Relaxed structures from a DFT study of these cases:
- bulk tetragonal (P4mm) BaTiO3; stress-free
- bulk cubic perovskite SrRuO3; stress-free
- a shorted capacitor of tetragonal (P4mm) BaTiO3 (001) between SrO-ended SrRuO3(001) electrodes; 17 cation planes thick, ending in TiO2, cubic perovskite SrRuO3 strained to fit the film, abrupt single-domain model

They can include metastable forms, forms that only their symmetry keeps from distorting, and reference structures, such as a clean host or a free molecule. Many lattices were held, and may come from another functional. Learned potentials proposed many of the starting structures, and made any amorphous part.

A periodic stack of film and electrode (8 Ba, 36 O, 3 Ru, 4 Sr and 9 Ti atoms), relaxed in r2SCAN+rVV10 with its third lattice vector free:
60
Lattice="3.9652 0 0 0 3.9652 0 0 0 47.6911" pbc="T T T"
Ba 0 0 0.027
O 1.983 0 1.992
O 0 1.983 1.992
Ti 1.983 1.983 2.075
Ba 0 0 4.035
O 1.983 1.983 3.967
O 1.983 0 6.011
O 0 1.983 6.011
Ti 1.983 1.983 6.096
O 1.983 1.983 7.985
Ba 0 0 8.05
O 1.983 0 10.026
O 0 1.983 10.026
Ti 1.983 1.983 10.111
O 1.983 1.983 12
Ba 0 0 12.066
O 1.983 0 14.044
O 0 1.983 14.044
Ti 1.983 1.983 14.13
O 1.983 1.983 16.019
Ba 0 0 16.084
O 1.983 0 18.06
O 0 1.983 18.06
Ti 1.983 1.983 18.145
O 1.983 1.983 20.034
Ba 0 0 20.1
O 1.983 0 22.078
O 0 1.983 22.078
Ti 1.983 1.983 22.164
Ba 0 0 24.119
O 1.983 1.983 24.053
O 1.983 0 26.094
O 0 1.983 26.094
Ti 1.983 1.983 26.177
Ba 0 0 28.142
O 1.983 1.983 28.068
O 1.983 0 30.13
O 0 1.983 30.13
Ti 1.983 1.983 30.179
O 1.983 1.983 32.022
Sr 0 0 32.1
O 1.983 0 33.97
O 0 1.983 33.97
Ru 1.983 1.983 34.011
Sr 0 0 35.989
O 1.983 1.983 35.965
O 1.983 0 37.903
O 0 1.983 37.903
Ru 1.983 1.983 37.917
O 1.983 1.983 39.849
Sr 0 0 39.883
O 1.983 0 41.798
O 0 1.983 41.798
Ru 1.983 1.983 41.832
Sr 0 0 43.821
O 1.983 1.983 43.761
O 1.983 0 45.645
O 0 1.983 45.645
Ti 1.983 1.983 45.741
O 1.983 1.983 47.648
